Relaxed structures from a DFT study of Al(CH3)2F adsorbed on Al/Co-terminated CoAl(110)

They can include metastable forms and reference structures, such as a clean host or a free molecule. Learned potentials proposed many of the starting structures, and made any amorphous part.

A slab (Al33C2Co32FH6), relaxed in rev-vdW-DF2 with the first 32 atoms held:
74
Lattice="9.8332 0 0 -3.2777 9.2708 0 0 0 25" pbc="T T F"
Al 0 0 6
Co 2.458 0 6
Al 4.917 0 6
Co 7.375 0 6
Co -0.819 2.318 6
Al 1.639 2.318 6
Co 4.097 2.318 6
Al 6.555 2.318 6
Al -1.639 4.635 6
Co 0.819 4.635 6
Al 3.278 4.635 6
Co 5.736 4.635 6
Co -2.458 6.953 6
Al 0 6.953 6
Co 2.458 6.953 6
Al 4.917 6.953 6
Co 0.819 1.159 8.007
Al 3.278 1.159 8.007
Co 5.736 1.159 8.007
Al 8.194 1.159 8.007
Al 0 3.477 8.007
Co 2.458 3.477 8.007
Al 4.917 3.477 8.007
Co 7.375 3.477 8.007
Co -0.819 5.794 8.007
Al 1.639 5.794 8.007
Co 4.097 5.794 8.007
Al 6.555 5.794 8.007
Al -1.639 8.112 8.007
Co 0.819 8.112 8.007
Al 3.278 8.112 8.007
Co 5.736 8.112 8.007
Co 2.448 0 9.988
Al 4.903 0.003 10
Co 7.379 0.006 10.021
Al 1.641 2.32 10.007
Co 4.087 2.324 9.996
Al 6.55 2.32 10.002
Co 9.014 2.296 10.014
Al -1.623 4.626 10.003
Co 0.833 4.629 10.001
Al 3.286 4.642 10.049
Co 5.724 4.647 9.997
Al 0.01 6.949 10.002
Co -2.458 6.957 9.995
Co 2.479 6.951 10.004
Al 4.924 6.961 10.023
Al 6.537 9.252 10.056
Co 5.716 1.164 11.909
Co 7.383 3.461 11.903
Co -0.768 5.776 11.93
Co 0.834 8.088 11.918
Co 0.837 1.144 11.956
Co 2.455 3.444 11.953
Co 4.198 5.84 12.035
Al -0.002 3.44 12.148
Al 4.926 3.473 12.118
Al 6.66 5.737 12.067
Al 1.671 5.787 12.104
Co 5.723 8.005 12.077
Al -1.61 8.086 12.084
Al 3.247 8.164 12.086
Al 3.271 1.121 12.155
Al 8.142 1.178 12.283
C 4.531 7.193 13.672
H 4.225 6.077 13.8
Al 0.244 0.43 14.064
F 8.379 1.041 14.242
H 3.735 7.735 14.228
H 5.418 7.253 14.325
H -1.451 8.545 15.73
C -2.379 9.129 15.816
H 6.708 8.517 16.348
H 1.112 0.736 16.447

A slab (Al33C2Co32FH6), relaxed in rev-vdW-DF2 with the first 32 atoms held:
74
Lattice="9.8332 0 0 -3.2777 9.2708 0 0 0 25" pbc="T T F"
Al 0 0 6
Co 2.458 0 6
Al 4.917 0 6
Co 7.375 0 6
Co -0.819 2.318 6
Al 1.639 2.318 6
Co 4.097 2.318 6
Al 6.555 2.318 6
Al -1.639 4.635 6
Co 0.819 4.635 6
Al 3.278 4.635 6
Co 5.736 4.635 6
Co -2.458 6.953 6
Al 0 6.953 6
Co 2.458 6.953 6
Al 4.917 6.953 6
Co 0.819 1.159 8.007
Al 3.278 1.159 8.007
Co 5.736 1.159 8.007
Al 8.194 1.159 8.007
Al 0 3.477 8.007
Co 2.458 3.477 8.007
Al 4.917 3.477 8.007
Co 7.375 3.477 8.007
Co -0.819 5.794 8.007
Al 1.639 5.794 8.007
Co 4.097 5.794 8.007
Al 6.555 5.794 8.007
Al -1.639 8.112 8.007
Co 0.819 8.112 8.007
Al 3.278 8.112 8.007
Co 5.736 8.112 8.007
Al 0.005 0.01 10.023
Co 2.463 0.005 10.021
Co -0.816 2.319 9.995
Co 4.077 2.311 10.014
Al 6.541 2.329 10.003
Co 0.823 4.626 9.988
Al 3.279 4.639 10.006
Co 5.725 4.646 10.001
Al 8.187 4.644 10.002
Al 0.008 6.941 10
Co 2.468 6.946 9.996
Al 4.92 6.963 10.049
Co 7.366 6.972 10.004
Al 1.642 9.266 10.002
Co 4.112 9.263 9.997
Al 1.627 2.294 10.056
Co 5.718 1.161 11.903
Co 7.34 3.519 11.93
Co -0.847 5.8 11.917
Co 0.83 8.096 11.909
Co 2.438 3.489 11.955
Co 4.067 5.78 11.953
Co 5.745 8.223 12.034
Co 0.722 1.111 12.077
Al 8.105 1.238 12.067
Al -0.034 3.496 12.084
Al 4.883 3.463 12.148
Al 6.538 5.822 12.104
Al -1.58 8.1 12.086
Al 3.271 8.12 12.118
Al 1.605 5.776 12.154
Al 3.313 1.117 12.284
C -2.923 8.986 13.671
H 5.96 8.327 13.801
Al 1.965 2.695 14.065
F 3.103 1.294 14.243
H -2.146 8.416 14.228
H 0.119 0.575 14.322
H 0.406 3.872 15.739
C 1.21 3.125 15.817
H 0.802 2.231 16.315
H 1.991 3.538 16.476

A slab (Al33C2Co32FH6), relaxed in rev-vdW-DF2 with the first 32 atoms held:
74
Lattice="9.8332 0 0 -3.2777 9.2708 0 0 0 25" pbc="T T F"
Al 0 0 6
Co 2.458 0 6
Al 4.917 0 6
Co 7.375 0 6
Co -0.819 2.318 6
Al 1.639 2.318 6
Co 4.097 2.318 6
Al 6.555 2.318 6
Al -1.639 4.635 6
Co 0.819 4.635 6
Al 3.278 4.635 6
Co 5.736 4.635 6
Co -2.458 6.953 6
Al 0 6.953 6
Co 2.458 6.953 6
Al 4.917 6.953 6
Co 0.819 1.159 8.007
Al 3.278 1.159 8.007
Co 5.736 1.159 8.007
Al 8.194 1.159 8.007
Al 0 3.477 8.007
Co 2.458 3.477 8.007
Al 4.917 3.477 8.007
Co 7.375 3.477 8.007
Co -0.819 5.794 8.007
Al 1.639 5.794 8.007
Co 4.097 5.794 8.007
Al 6.555 5.794 8.007
Al -1.639 8.112 8.007
Co 0.819 8.112 8.007
Al 3.278 8.112 8.007
Co 5.736 8.112 8.007
Al 0.001 0.003 10.006
Co 2.447 0.01 10.001
Al 4.909 0.008 10.002
Co -0.81 2.31 9.996
Al 1.642 2.328 10.049
Co 4.089 2.336 10.004
Al 6.563 2.306 10
Al -1.635 4.63 10.002
Co 0.834 4.628 9.997
Al 3.283 4.645 10.023
Co 5.74 4.641 10.021
Co 7.354 6.947 10.014
Al -0.014 6.965 10.003
Co 2.461 6.954 9.995
Co 4.101 9.261 9.989
Al 4.905 6.929 10.056
Co 5.709 1.165 11.917
Co 7.386 3.46 11.909
Co -0.838 5.796 11.903
Co 0.785 8.155 11.93
Co 0.79 1.145 11.953
Co 2.467 3.587 12.034
Co 5.716 8.124 11.956
Al 3.26 1.187 12.104
Al -0.007 3.485 12.118
Al 4.975 3.465 12.087
Co 4 5.746 12.076
Al 1.55 5.874 12.066
Al -1.673 8.098 12.147
Al 3.244 8.131 12.085
Al 8.161 1.14 12.154
Al 6.59 5.752 12.284
C 3.633 4.349 13.671
H 2.682 3.692 13.802
Al 5.244 7.332 14.065
H 4.409 3.779 14.228
F 6.381 5.93 14.243
H 3.398 5.21 14.32
H 3.683 8.503 15.742
C 4.489 7.758 15.818
H 4.084 6.861 16.314
H 5.27 8.171 16.478

A slab (Al33C2Co32FH6), relaxed in rev-vdW-DF2 with the first 32 atoms held:
74
Lattice="9.8332 0 0 -3.2777 9.2708 0 0 0 25" pbc="T T F"
Al 0 0 6
Co 2.458 0 6
Al 4.917 0 6
Co 7.375 0 6
Co -0.819 2.318 6
Al 1.639 2.318 6
Co 4.097 2.318 6
Al 6.555 2.318 6
Al -1.639 4.635 6
Co 0.819 4.635 6
Al 3.278 4.635 6
Co 5.736 4.635 6
Co -2.458 6.953 6
Al 0 6.953 6
Co 2.458 6.953 6
Al 4.917 6.953 6
Co 0.819 1.159 8.007
Al 3.278 1.159 8.007
Co 5.736 1.159 8.007
Al 8.194 1.159 8.007
Al 0 3.477 8.007
Co 2.458 3.477 8.007
Al 4.917 3.477 8.007
Co 7.375 3.477 8.007
Co -0.819 5.794 8.007
Al 1.639 5.794 8.007
Co 4.097 5.794 8.007
Al 6.555 5.794 8.007
Al -1.639 8.112 8.007
Co 0.819 8.112 8.007
Al 3.278 8.112 8.007
Co 5.736 8.112 8.007
Co 7.36 0.008 9.997
Al 9.829 0.005 10.002
Al 1.631 2.33 10
Co 4.106 2.299 10.004
Al 6.552 2.308 10.049
Co 9.004 2.325 9.996
Co 0.816 4.645 9.988
Al 3.285 4.627 10.002
Co 5.747 4.625 10.001
Al 8.193 4.633 10.007
Al 4.931 6.942 10.003
Co -2.438 6.96 10.014
Co 2.455 6.952 9.995
Co -0.824 9.265 10.021
Al 1.634 9.261 10.023
Al 0.011 6.977 10.056
Co 0.808 1.176 11.909
Co 2.485 3.471 11.918
Co 4.131 5.752 11.93
Co 5.753 8.11 11.903
Co 5.727 1.048 12.034
Co 7.404 3.491 11.953
Co -0.799 5.783 11.956
Al 3.219 1.171 12.086
Al 8.201 1.151 12.118
Al 4.934 3.449 12.104
Al 1.672 5.776 12.084
Al 6.589 5.808 12.148
Al 3.366 8.033 12.067
Co 0.916 8.16 12.077
Al 0.033 3.496 12.155
Al -1.674 8.155 12.283
C 4.562 0.285 13.672
H 5.512 0.945 13.8
Al -0.325 6.581 14.064
H 3.786 0.855 14.228
F -1.467 7.979 14.242
H 1.523 8.698 14.324
H 1.25 5.428 15.74
C 0.428 6.154 15.818
H 0.81 7.054 16.325
H -0.347 5.717 16.467

A slab (Al33C2Co32FH6), relaxed in rev-vdW-DF2 with the first 32 atoms held:
74
Lattice="9.8332 0 0 -3.2777 9.2708 0 0 0 25" pbc="T T F"
Al 0 0 6
Co 2.458 0 6
Al 4.917 0 6
Co 7.375 0 6
Co -0.819 2.318 6
Al 1.639 2.318 6
Co 4.097 2.318 6
Al 6.555 2.318 6
Al -1.639 4.635 6
Co 0.819 4.635 6
Al 3.278 4.635 6
Co 5.736 4.635 6
Co -2.458 6.953 6
Al 0 6.953 6
Co 2.458 6.953 6
Al 4.917 6.953 6
Co 0.819 1.159 8.007
Al 3.278 1.159 8.007
Co 5.736 1.159 8.007
Al 8.194 1.159 8.007
Al 0 3.477 8.007
Co 2.458 3.477 8.007
Al 4.917 3.477 8.007
Co 7.375 3.477 8.007
Co -0.819 5.794 8.007
Al 1.639 5.794 8.007
Co 4.097 5.794 8.007
Al 6.555 5.794 8.007
Al -1.639 8.112 8.007
Co 0.819 8.112 8.007
Al 3.278 8.112 8.007
Co 5.736 8.112 8.007
Co 7.374 0.022 10.014
Al 1.653 2.315 10
Co 4.107 2.318 9.988
Co 9.01 2.312 10.021
Co 0.799 4.637 10.004
Al 3.268 4.64 10.002
Co 5.736 4.632 9.995
Al 8.187 4.627 10.023
Co -2.446 6.942 9.997
Al -0.009 6.947 10.049
Co 2.445 6.96 10.001
Al 4.901 6.963 10.003
Al -3.272 9.269 10.002
Co -0.809 9.264 9.996
Al 1.636 9.269 10.007
Al 6.574 2.336 10.056
Co 0.839 1.154 11.909
Co 2.444 3.5 11.918
Co 4.046 5.813 11.93
Co 5.728 8.128 11.903
Co 5.719 1.174 11.956
Co -0.92 5.749 12.034
Co 0.823 8.145 11.953
Al 0.031 3.425 12.086
Al 4.888 3.502 12.084
Co 7.388 3.584 12.077
Al 1.607 5.801 12.104
Al 6.451 5.851 12.066
Al -1.649 8.116 12.118
Al 3.279 8.149 12.148
Al 3.285 1.197 12.155
Al 8.246 1.14 12.283
C -1.253 4.397 13.672
H -0.947 5.512 13.799
Al 6.314 1.89 14.064
F 8.012 1.277 14.242
H -0.457 3.854 14.228
H 7.693 4.337 14.325
H 4.701 2.991 15.74
C 5.662 2.461 15.817
H 6.382 3.125 16.321
H 5.512 1.586 16.47

A slab (Al33C2Co32FH6), relaxed in rev-vdW-DF2 with the first 32 atoms held:
74
Lattice="9.8332 0 0 -3.2777 9.2708 0 0 0 25" pbc="T T F"
Al 0 0 6
Co 2.458 0 6
Al 4.917 0 6
Co 7.375 0 6
Co -0.819 2.318 6
Al 1.639 2.318 6
Co 4.097 2.318 6
Al 6.555 2.318 6
Al -1.639 4.635 6
Co 0.819 4.635 6
Al 3.278 4.635 6
Co 5.736 4.635 6
Co -2.458 6.953 6
Al 0 6.953 6
Co 2.458 6.953 6
Al 4.917 6.953 6
Co 0.819 1.159 8.007
Al 3.278 1.159 8.007
Co 5.736 1.159 8.007
Al 8.194 1.159 8.007
Al 0 3.477 8.007
Co 2.458 3.477 8.007
Al 4.917 3.477 8.007
Co 7.375 3.477 8.007
Co -0.819 5.794 8.007
Al 1.639 5.794 8.007
Co 4.097 5.794 8.007
Al 6.555 5.794 8.007
Al -1.639 8.112 8.007
Co 0.819 8.112 8.007
Al 3.278 8.112 8.007
Co 5.736 8.112 8.007
Al 0.005 0 10.011
Co 2.463 0 9.999
Al 4.917 -0.001 10.019
Co 7.376 0.002 9.998
Co -0.818 2.316 9.988
Al 1.639 2.317 10.014
Co 4.098 2.317 10.004
Al 6.551 2.314 10.006
Co 0.819 4.633 9.998
Al 3.277 4.634 10.01
Co 5.741 4.645 10.016
Al 8.192 4.637 10.02
Co 7.368 6.943 10.027
Al -0.001 6.956 10.013
Co 2.454 6.955 9.993
Al 4.917 6.954 10.017
Co 0.823 1.162 11.932
Co 5.742 1.156 11.937
Co 2.455 3.476 11.938
Co 7.367 3.467 11.935
Co -0.813 5.801 11.923
Co 4.092 5.79 11.918
Co 0.823 8.11 11.942
Co 5.743 8.119 11.927
Al 3.28 1.16 12.144
Al 8.202 1.177 12.143
Al -0.022 3.467 12.144
Al 4.929 3.482 12.137
Al 1.641 5.792 12.133
Al -1.635 8.121 12.136
Al 3.285 8.109 12.132
Al 6.54 5.795 12.399
F 6.682 5.598 14.249
Al 7.266 3.83 14.448
H 4.782 3.162 15.019
H -0.199 4.77 15.032
H 5.891 1.807 15.31
H -0.216 3.006 15.257
C 5.79 2.903 15.386
C -0.817 3.923 15.372
H 5.818 3.167 16.458
H -0.997 4.059 16.454
